Relaxed structures from a DFT study of an As vacancy near the interface of Al2O3 on cation-terminated In0.5Ga0.5As(001)

They can include metastable forms and reference structures, such as a clean host or a free molecule. Learned potentials proposed many of the starting structures, and made any amorphous part.

A periodic cell (Al116As95Ga56H4In56O196, charge -3), relaxed in HSE06:
523
Lattice="11.849 11.7451 0 -11.849 11.7451 0 0.4268 0.5867 31.418" pbc="T T T"
In -6.532 12.673 0.033
In -5.444 17.29 0.043
Ga -2.76 3.161 0.084
In -5.315 5.742 0.059
In -11.35 11.822 0.14
In 0.511 11.848 0.135
O 7.869 10.568 0.159
O -3.715 10.899 0.197
Ga 2.73 15.065 0.246
In -0.453 6.73 0.305
In -0.504 18.34 0.308
Ga 2.686 3.325 0.473
In 6.14 11.781 0.49
Ga 2.943 9.149 0.865
Ga -8.932 9.183 0.917
Ga 8.927 9.215 0.892
Ga -2.77 9.451 0.896
In -4.082 12.873 1.287
As 4.426 16.532 1.535
As -1.579 4.751 1.643
As -1.647 16.422 1.633
As -4.262 7.586 1.741
As 7.668 13.545 1.658
As -7.269 16.11 1.664
As 1.611 7.406 1.822
As 1.734 13.442 1.847
As -4.322 19.129 1.769
As 1.535 19.191 1.809
As 10.538 10.72 1.902
As -7.424 10.76 1.86
As -10.2 13.353 1.925
As 4.46 10.594 2.048
As -1.164 10.798 2.058
In 0.037 3.234 3.14
Ga 3.212 5.898 3.071
In 0.018 14.973 3.086
In 5.956 15.024 3.068
Ga -2.947 6.128 3.236
In -5.857 9.135 3.182
Ga 9.033 12.08 3.239
Ga 3.103 17.859 3.208
In 6.03 8.884 3.295
In 0.189 9.036 3.346
Ga -3.003 17.692 3.314
In 0.103 20.818 3.337
Ga -2.841 12.068 3.41
Ga 3.036 12.084 3.407
Ga -8.726 12.079 3.484
As -7.222 13.71 4.503
As -4.419 16.07 4.485
As 1.739 4.581 4.63
As 7.645 10.501 4.637
As 1.696 16.365 4.625
As -1.536 1.829 4.725
As -4.303 4.647 4.682
As 4.375 7.469 4.699
As -1.51 7.561 4.707
As -7.467 7.671 4.675
As -4.216 10.482 4.75
As 4.499 13.55 4.72
As -1.553 19.288 4.675
As -10.154 10.528 4.802
As 1.756 10.507 4.822
As -1.476 13.591 4.776
In -5.886 12.094 6.042
In -5.754 17.687 6.018
In 0.152 6.078 6.084
In -5.867 6.176 6.114
Ga 8.981 9.033 6.146
In 6.061 11.972 6.118
Ga -8.706 14.821 6.084
Ga -2.94 15.039 6.139
In 0.108 17.865 6.105
In 0.062 0.291 6.155
Ga -2.912 3.23 6.189
Ga -2.886 9.025 6.188
Ga 3.108 8.997 6.203
Ga -8.798 9.084 6.234
In 0.089 12.033 6.151
Ga 3.055 14.966 6.155
As 1.693 1.725 7.625
As 4.416 4.639 7.591
As -1.487 4.676 7.621
As 1.686 7.559 7.638
As -1.505 10.534 7.617
As 4.466 10.522 7.631
As 10.32 10.541 7.617
As -7.392 10.574 7.626
As -4.23 13.453 7.61
As 1.713 13.473 7.637
As 7.604 13.458 7.646
As -1.489 16.426 7.626
As 4.416 16.442 7.621
As -4.27 19.285 7.566
As 1.676 19.324 7.642
As -4.253 7.57 7.656
In -5.829 14.931 9.046
In 0.095 3.181 9.079
Ga -2.857 6.123 9.09
Ga 3.082 6.091 9.063
In 6.037 9.019 9.069
In -5.839 9.085 9.087
In 0.081 9.056 9.062
Ga -8.797 11.999 9.079
Ga -2.878 12.004 9.074
Ga 3.077 11.996 9.078
Ga 8.98 11.991 9.104
In 0.088 14.94 9.078
In 6.006 14.955 9.073
Ga -2.857 17.893 9.058
Ga 3.05 17.878 9.098
In 0.067 20.814 9.069
As -10.189 10.534 10.549
As 1.672 10.532 10.537
As -4.227 16.419 10.535
As -4.229 4.667 10.562
As 1.674 4.68 10.554
As -1.493 7.587 10.574
As 4.431 7.561 10.559
As -4.225 10.522 10.57
As 7.613 10.502 10.564
As -7.431 13.486 10.553
As -1.494 13.46 10.567
As 4.424 13.485 10.561
As 10.353 13.462 10.58
As 1.671 16.426 10.564
As -1.503 19.339 10.572
As 4.432 19.329 10.571
Ga -2.855 3.214 12.016
Ga 3.042 3.215 11.987
In 6.058 6.129 12.043
Ga -2.879 9.035 12.024
Ga 3.021 9.029 11.958
Ga 8.971 9.034 12.031
In -5.799 12.043 11.995
In 0.096 11.992 12.041
In 6.056 12.032 11.998
Ga -2.855 14.971 11.994
Ga 3.041 14.965 11.995
Ga 3.01 20.783 11.972
In -5.797 6.144 12.053
In 0.107 6.136 12.059
In 11.942 11.99 12.056
In 0.097 17.888 12.059
As -7.445 10.513 13.358
As 4.403 10.509 13.355
As 1.659 1.806 13.484
As -1.48 4.65 13.539
As 4.424 4.657 13.481
As 1.673 7.635 13.547
As -1.523 10.492 13.492
As 10.321 10.491 13.502
As -4.219 13.545 13.479
As 1.66 13.547 13.481
As 7.627 13.535 13.49
As -1.482 16.394 13.536
As 4.427 16.403 13.486
As -4.191 7.575 13.577
As -4.196 19.316 13.575
As 1.669 19.377 13.552
Ga -8.768 12.014 14.761
Ga 3.081 12.011 14.76
Ga 3.062 6.116 14.934
In -5.856 9.137 14.874
In 5.991 9.132 14.873
Ga -2.858 12.036 14.886
Ga 8.99 12.031 14.897
Ga 3.062 17.861 14.938
In -0.03 8.999 15.041
In -5.868 14.94 14.982
In 5.982 14.94 14.988
In -0.032 20.741 15.045
In 0.091 3.222 15.076
Ga -2.82 6.065 15.067
In 0.092 14.968 15.071
Ga -2.822 17.808 15.064
As -10.25 10.705 16.221
As 1.598 10.706 16.223
As -4.398 10.763 16.306
As 7.447 10.757 16.308
As -7.332 13.234 16.337
As 4.52 13.229 16.336
As 4.505 7.572 16.38
As 4.51 19.317 16.378
As 1.762 4.706 16.491
As -1.475 13.353 16.479
As 10.372 13.353 16.485
As -4.209 16.288 16.525
As 7.642 16.289 16.529
As 1.766 16.446 16.49
As -1.45 7.451 16.674
As -1.451 19.19 16.675
Ga 2.903 9.059 17.415
Ga 2.905 20.802 17.411
Ga -3.088 9.114 17.495
Ga 8.76 9.108 17.492
Ga -8.774 14.664 17.639
Ga 3.084 14.662 17.639
In -5.429 6.452 17.798
In -5.434 18.192 17.795
In 0.418 0.516 18
In 0.417 12.265 18.003
Ga -2.976 14.576 17.996
Ga 8.872 14.575 18.003
O 1.539 8.007 18.172
O 1.544 19.745 18.167
In 0.494 6.2 18.297
In -5.752 12.149 18.273
In 6.099 12.144 18.275
In 0.496 17.94 18.295
O -4.458 8.163 18.399
O 7.389 8.157 18.394
O 1.626 2.133 18.6
O 1.634 13.878 18.597
O -3.994 13.248 18.924
O 7.855 13.246 18.93
H -2.209 3.71 19.032
O -7.512 15.092 18.959
O 4.351 15.089 18.956
H -2.205 15.457 19.023
O -9.003 10.021 19.092
O 2.846 10.023 19.097
O -3.076 10.162 19.12
O 8.77 10.16 19.114
O 3.381 6.03 19.529
O 3.399 17.776 19.525
Al 1.383 8.996 19.6
O -7.484 12.457 19.602
O 4.371 12.456 19.607
Al 1.386 20.734 19.596
O -6.094 10.262 19.679
O 5.755 10.26 19.679
O 0.729 4.634 19.766
Al 4.588 4.849 19.805
Al -4.604 9.303 19.761
Al 7.243 9.298 19.754
O 0.744 16.381 19.767
Al 4.602 16.593 19.802
O -5.772 17.585 19.79
O 6.092 17.584 19.794
O -0.308 9.357 19.86
O -0.181 11.782 19.926
O 11.661 11.782 19.922
O -0.304 21.101 19.853
Al 1.173 2.972 20.083
Al -1.632 10.646 20.127
Al 10.214 10.641 20.121
Al -7.78 10.8 20.144
Al 4.072 10.798 20.15
Al 1.184 14.717 20.08
O -0.042 6.97 20.468
O -0.032 18.715 20.468
Al -7.447 14.007 20.58
Al 4.414 14.005 20.582
Al -3.805 13.235 20.743
Al 8.043 13.236 20.75
O -0.354 2.51 20.846
O -0.348 14.257 20.831
O -5.545 13.97 20.893
O 6.311 13.974 20.902
Al 3.118 6.822 21.012
O 2.295 8.333 20.96
Al 3.129 18.566 21.006
O 2.302 20.076 20.955
O 2.621 2.948 21.1
O -2.244 12.242 21.104
O 9.601 12.24 21.107
O 2.636 14.691 21.094
Al 0.477 5.526 21.247
O -4.623 8.216 21.198
O 7.221 8.213 21.191
Al 0.484 17.271 21.25
Al -0.809 8.351 21.345
Al -0.805 20.094 21.339
Al -5.618 6.719 21.363
Al 6.221 6.72 21.36
O -2.232 9.539 21.404
O -7.073 15.778 21.387
O 4.786 15.781 21.386
O -2.228 21.275 21.393
O -3.245 14.851 21.495
O 8.605 14.851 21.506
Al -0.389 12.59 21.612
Al 11.457 12.581 21.602
O -8.634 10.642 21.793
O 3.221 10.637 21.802
O -4.467 11.946 21.91
O 7.384 11.953 21.927
Al -5.107 15.445 21.909
Al 6.748 15.447 21.917
Al -1.521 3.293 21.967
O 2.138 5.67 21.994
O 4.577 6.936 21.987
Al -1.519 15.038 21.951
O 2.149 17.416 21.992
O 4.586 18.682 21.986
O -0.865 4.924 22.239
O -7.511 12.954 22.168
O 4.351 12.952 22.173
O -0.863 16.667 22.235
Al 3.087 4.097 22.449
O -10.58 12.688 22.385
O 1.282 12.686 22.378
Al 3.102 15.842 22.442
O -4.891 17.193 22.354
O 6.967 17.196 22.364
O -1.917 7.401 22.48
Al -3.32 8.558 22.499
O 0.37 9.046 22.534
Al 2.184 9.266 22.477
O -1.918 19.142 22.467
Al -3.32 20.299 22.485
O 0.374 20.797 22.527
Al 2.19 21.011 22.469
Al -5.828 12.847 22.598
Al 6.028 12.85 22.623
Al -2.825 11.495 22.792
Al 9.021 11.508 22.804
Al -8.952 12.132 22.812
Al 2.909 12.132 22.812
O -0.939 11.432 22.986
O 10.907 11.439 22.988
O -0.817 2.364 23.296
O -0.81 14.088 23.267
O -5.282 14.443 23.346
O 6.569 14.452 23.36
Al -1.543 6.038 23.504
Al -1.546 17.787 23.5
O 1.627 3.762 23.623
O 2.907 8.11 23.631
O 8.586 9.969 23.645
O 1.638 15.502 23.601
O 2.922 19.863 23.625
O 4.175 4.768 23.707
O -3.264 9.971 23.659
O 4.193 16.515 23.701
Al 1.047 2.076 23.793
Al 3.825 6.572 23.824
O -4.206 7.698 23.836
O 7.636 7.696 23.824
Al -0.017 10.225 23.816
Al 1.06 13.819 23.781
Al 3.839 18.321 23.814
Al -0.01 21.979 23.808
O -2.952 12.894 23.942
O 8.896 12.905 23.963
Al -4.557 17.744 24.047
Al -4.545 6.003 24.056
O 1.812 10.332 24.068
O 1.821 22.085 24.058
O -2.879 16.935 24.243
O -2.871 5.195 24.262
O -5.636 12.211 24.35
O 6.23 12.22 24.38
O -9.03 13.045 24.352
O 2.835 13.043 24.352
O -0.069 18.112 24.44
O -0.087 6.364 24.474
Al -4.459 13.512 24.572
Al 7.392 13.534 24.595
O 5.305 6.837 24.731
Al 1.215 16.866 24.722
O 5.314 18.581 24.734
Al 1.205 5.12 24.75
Al -1.515 13.454 24.934
Al 10.329 13.472 24.954
Al -3.651 8.961 25.104
Al 2.412 8.976 25.096
Al 8.204 8.954 25.082
Al 2.428 20.731 25.088
O 0.26 1.467 25.244
O -0.811 9.573 25.239
O 0.27 13.194 25.22
O -5.042 16.541 25.239
O 2.655 17.709 25.234
O -0.796 21.327 25.232
O 2.643 5.968 25.251
Al -6.798 16.406 25.256
Al 5.063 16.42 25.255
O 6.822 16.556 25.262
O -5.47 9.562 25.374
O 6.383 9.563 25.382
O -2.338 19.331 25.537
O -2.367 7.601 25.592
Al -0.445 7.782 25.735
Al -3.29 15.905 25.728
Al -0.421 19.53 25.706
O -1.576 3.408 25.848
Al -3.286 4.187 25.764
Al -5.731 11.246 25.834
O -1.57 15.135 25.81
Al -6.427 8.184 25.901
Al 5.417 8.183 25.896
Al 6.135 11.245 25.866
Al -8.13 13.215 25.879
Al 3.742 13.224 25.877
O -3.96 14.274 26.005
O 7.891 14.29 26.037
O -7.211 14.781 25.971
O 4.655 14.796 25.966
O 1.255 8.325 26.219
O 3.741 8.767 26.207
O 1.267 20.074 26.2
O 3.748 20.51 26.208
O 1.069 4.321 26.333
O -2.07 12.278 26.302
O 9.778 12.281 26.319
O 1.078 16.054 26.293
O -7.247 11.807 26.508
O 4.627 11.828 26.524
O 8.616 9.729 26.664
O -3.248 9.756 26.686
Al -1.547 10.544 26.697
Al 10.311 10.529 26.696
Al 0.762 1.062 26.846
Al 0.793 12.79 26.816
O 4.522 5.37 26.898
O 4.541 17.131 26.899
O 0.292 11.176 27.048
Al 2.641 16.862 27.02
Al -0.385 3.694 27.144
Al 2.635 5.117 27.055
O -0.721 6.603 27.103
Al -2.489 6.734 27.122
O -5.268 7.522 27.1
O 6.577 7.492 27.078
O -9.43 13.235 27.112
O 2.441 13.232 27.105
Al -0.37 15.411 27.104
O -0.689 18.332 27.056
Al -2.452 18.431 27.05
O 0.274 22.936 27.069
O -4.869 12.076 27.172
O 6.996 12.075 27.219
O -3.152 16.851 27.236
O -3.153 5.128 27.295
Al -3.377 13.081 27.404
Al 8.483 13.086 27.415
Al 2.625 8.105 27.599
Al 2.622 19.852 27.594
Al -6.989 15.405 27.745
Al 4.868 15.435 27.746
O -0.242 13.799 27.848
O -0.263 2.082 27.893
O 1.921 6.474 27.996
Al 7.644 8.878 28.02
O 1.935 18.214 27.965
Al 5.595 6.361 28.134
Al -4.227 8.979 28.063
Al 5.602 18.128 28.143
O 3.124 3.809 28.238
O -1.03 9.506 28.208
O 3.122 15.561 28.196
O -1.01 21.219 28.198
Al -6.403 12.044 28.328
O 4.178 7.579 28.399
O 6.06 9.728 28.412
O -5.856 9.776 28.394
Al 5.465 12.116 28.366
O -2.974 19.262 28.441
O 4.176 19.327 28.409
Al 0.262 6.247 28.498
O -3.008 7.6 28.507
O -6.928 13.815 28.459
O 4.947 13.85 28.456
O -3.242 14.495 28.489
O 8.651 14.488 28.524
O -5.633 16.398 28.486
O 6.23 16.422 28.506
Al 0.279 17.966 28.461
Al 0.417 10.393 28.592
Al 0.4 22.146 28.611
O -0.042 4.519 28.73
O 2.002 9.527 28.684
Al 3.127 13.684 28.747
Al -3.884 16.06 28.724
O -0.03 16.244 28.676
O 1.986 21.269 28.677
Al -8.751 13.662 28.754
Al 7.964 16.039 28.759
O -2.57 12.175 28.878
O 9.282 12.153 28.893
O -8.128 11.878 29.133
O 3.762 11.893 29.12
Al -1.094 13.062 29.259
Al 10.709 13.096 29.29
Al -6.659 8.609 29.427
Al 5.219 8.579 29.422
Al -1.889 8.605 29.493
O 8.466 9.57 29.469
Al -1.85 20.245 29.453
O -3.447 9.681 29.554
O 6.194 7.135 29.743
O -0.424 7.25 29.706
O 0.021 11.709 29.733
O -0.392 18.96 29.679
O -0.023 23.477 29.744
O -5.653 7.179 29.756
Al -8.818 10.462 29.789
Al 3.059 10.487 29.771
Al 8.12 11.21 29.819
O -5.378 12.052 29.826
O 1.744 2.091 29.908
Al -3.758 11.36 29.934
O 6.548 12.043 29.85
O 1.796 13.845 29.908
Al 0.706 3.52 30.05
Al 0.721 15.26 30.008
O -3.528 16.608 30.392
O -3.536 4.813 30.461
O -0.817 14.372 30.485
O -0.927 2.684 30.562
O -7.677 9.37 30.597
O 4.21 9.39 30.578
H 4.211 14.994 30.707
O 1.572 16.375 31.042
O 1.601 4.59 31.081
H -7.628 14.411 31.056
O -1.379 8.93 31.182
O -1.432 20.551 31.176
O -9.717 10.753 31.257
O 2.195 10.788 31.263
Ga -2.405 15.352 31.404
